Relaxed surfaces of Sr2Au6Ge3 (R-3c)

Miller indices refer to the conventional cell with roughly a = 8.5 Å, c = 22.1 Å. A slab's termination, or an adsorbate's site, needn't be the most stable one. Unless it was free, the lattice is the bulk crystal's, which may come from another functional.

A (01-12) slab (24 Au, 12 Ge and 8 Sr atoms), relaxed in r2SCAN with the first 18 atoms held:
44
Lattice="8.5992 0 0 0 8.8035 0 0 0 26.7757" pbc="T T F"
Au 2.814 0.41 11.077
Au 1.486 4.812 11.077
Sr 0 1.848 11.899
Sr 4.3 6.25 11.899
Au 3.007 2.91 12.649
Au 1.293 7.311 12.649
Ge 5.109 1.093 12.692
Ge 7.79 5.495 12.692
Au 5.821 3.549 12.926
Au 7.078 7.951 12.926
Ge 2.681 0.303 13.85
Ge 1.618 4.705 13.85
Au 7.078 1.458 14.774
Au 5.821 5.86 14.774
Ge 7.79 3.914 15.007
Ge 5.109 8.316 15.007
Au 1.293 2.098 15.051
Au 3.007 6.499 15.051
Ge 7.305 4.179 7.951
Ge 5.594 8.58 7.951
Au 7.153 1.724 8.612
Ge 1.17 4.101 8.644
Au 5.746 6.125 8.612
Ge 3.13 8.502 8.644
Au 1.411 1.604 8.762
Au 2.889 6.006 8.762
Sr 4.29 2.933 9.499
Sr 0.01 7.335 9.499
Au 5.813 0.027 10.499
Au 7.086 4.429 10.499
Sr 4.274 3.214 15.724
Sr 0.026 7.616 15.724
Au 2.981 0.374 16.513
Au 1.319 4.776 16.513
Au 5.752 0.474 17.446
Au 7.147 4.876 17.446
Sr 8.495 2.037 18.113
Sr 4.404 6.438 18.113
Au 5.364 3.121 18.535
Au 7.535 7.523 18.535
Au 2.53 3.695 18.809
Au 1.77 8.097 18.809
Ge 3.45 1.322 18.884
Ge 0.85 5.723 18.884

A (10-14) slab (36 Au, 18 Ge and 12 Sr atoms), relaxed in r2SCAN:
66
Lattice="8.5992 0 0 0 12.3064 0 0 0 27.7079" pbc="T T F"
Sr 4.423 1.468 7.967
Sr 4.176 7.621 7.967
Au 5.537 4.491 8.315
Au 3.062 10.644 8.315
Ge 1.301 2.347 8.4
Au 2.883 4.452 8.441
Ge 7.298 8.5 8.4
Au 5.716 10.605 8.441
Ge 7.44 2.975 8.91
Ge 1.159 9.129 8.91
Au 7.155 0.501 9.428
Au 1.444 6.654 9.428
Au 1.406 0.151 9.683
Au 7.193 6.305 9.683
Ge 0.639 4.398 10.274
Ge 7.96 10.551 10.274
Au 2.857 2.456 10.662
Au 5.742 8.609 10.662
Au 5.691 2.415 10.96
Au 2.908 8.568 10.96
Sr 4.267 5.449 11.158
Sr 4.332 11.602 11.158
Au 7.316 4.589 12.044
Au 1.283 10.742 12.044
Sr 0.038 1.478 12.271
Sr 8.562 7.632 12.271
Au 1.586 4.342 12.7
Au 7.013 10.495 12.7
Ge 3.59 2.227 13.104
Ge 5.01 8.381 13.104
Au 5.866 0.629 13.673
Au 2.734 6.782 13.673
Ge 5.99 3.365 13.854
Ge 2.609 9.519 13.854
Au 5.866 6.102 14.035
Au 2.734 12.255 14.035
Ge 3.59 4.503 14.604
Ge 5.01 10.657 14.604
Au 1.586 2.389 15.008
Au 7.013 8.542 15.008
Sr 0.038 5.252 15.437
Sr 8.562 11.406 15.437
Au 7.316 2.142 15.664
Au 1.283 8.295 15.664
Sr 4.267 1.282 16.55
Sr 4.332 7.435 16.55
Au 5.691 4.316 16.748
Au 2.908 10.469 16.748
Au 2.857 4.275 17.046
Au 5.742 10.428 17.046
Ge 0.639 2.333 17.434
Ge 7.96 8.486 17.434
Au 7.193 0.426 18.025
Au 1.406 6.579 18.025
Au 1.444 0.077 18.28
Au 7.155 6.23 18.28
Ge 7.44 3.755 18.798
Ge 1.159 9.909 18.798
Au 2.883 2.279 19.267
Ge 1.301 4.384 19.308
Au 5.716 8.432 19.267
Ge 7.298 10.537 19.308
Au 5.537 2.24 19.393
Au 3.062 8.393 19.393
Sr 4.423 5.263 19.741
Sr 4.176 11.416 19.741

A (11-26) slab (48 Au, 24 Ge and 16 Sr atoms), relaxed in r2SCAN with the first 34 atoms held:
88
Lattice="12.3064 0 0 -6.0088 13.6284 0 0 0 27.8836" pbc="T T F"
Ge 3.51 2.729 11.688
Ge 2.379 5.294 11.688
Au 0.742 2.918 11.833
Au -1.384 7.673 11.856
Au -3.46 12.017 11.981
Ge 8.532 3.762 12.211
Ge -1.368 10.249 12.897
Au 10.624 1.993 13.127
Au 8.548 6.338 13.252
Au 6.422 11.092 13.274
Ge 4.785 8.717 13.419
Ge 3.654 11.282 13.419
Au 0.886 11.22 13.65
Au 4.769 1.981 13.797
Sr -0.6 5.161 13.807
Sr 5.553 5.161 13.807
Au 2.693 6.757 13.775
Sr 1.611 0.71 14.076
Sr 7.764 0.71 14.076
Au 2.395 3.891 14.086
Au -1.538 12.743 14.109
Au 0.269 8.28 14.234
Ge -2.499 8.218 14.464
Ge -3.63 10.783 14.464
Au 7.039 8.408 14.609
Au 4.914 13.162 14.632
Au 8.846 3.878 14.757
Ge 2.523 9.251 14.987
Ge 10.938 2.11 15.673
Au 4.616 7.483 15.903
Au 2.539 11.827 16.028
Au 6.422 2.953 16.05
Ge 4.785 0.578 16.195
Ge 3.654 3.143 16.195
Au 2.58 8.983 8.338
Sr 5.454 7.817 8.475
Sr -0.675 7.992 8.538
Au -3.74 9.663 8.501
Ge 3.617 11.214 8.918
Au 8.599 7.056 8.975
Au 6.215 11.103 9.016
Au 2.353 6.472 9.214
Au 0.816 10.919 9.312
Ge -3.755 12.142 9.404
Ge 4.47 4.774 10.019
Au -1.668 10.43 10.312
Au 2.355 0.805 10.567
Ge 10.719 3.052 10.609
Au 0.046 5.539 10.617
Au 6.878 5.628 10.725
Ge 9.717 5.58 10.676
Au 4.623 9.96 11.037
Sr -0.558 13.386 10.979
Sr 5.477 13.389 10.992
Au 8.468 1.267 11.113
Au 2.523 12.15 11.219
Au 4.589 7.118 11.414
Sr 1.671 8.793 11.433
Sr 7.793 8.892 11.431
Au 6.162 2.96 11.526
Au 0.898 3.098 16.261
Au -1.253 7.396 16.523
Sr -0.428 10.561 16.54
Au -3.373 12.287 16.507
Sr 5.682 10.602 16.586
Sr 1.785 6.144 16.928
Sr 7.92 6.182 16.933
Au -3.46 9.417 16.869
Au 0.47 0.392 17.063
Au -1.507 4.563 17.086
Au 7.089 0.286 17.214
Ge 9.707 0.356 17.213
Ge 8.731 2.857 17.288
Au 4.831 4.974 17.382
Au 2.778 9.347 17.498
Ge 2.827 1.062 17.884
Ge 4.86 7.214 18.477
Au -1.167 12.861 18.644
Ge -1.189 6.417 18.886
Au 5.097 12.687 18.855
Au 0.652 8.178 19.035
Au 6.976 8.426 19.031
Ge -2.804 8.404 19.17
Sr 1.972 11.717 19.439
Au -1.234 10.319 19.538
Sr -4.135 11.598 19.493
Au 4.845 10.206 19.733
Ge 3.074 8.358 19.881
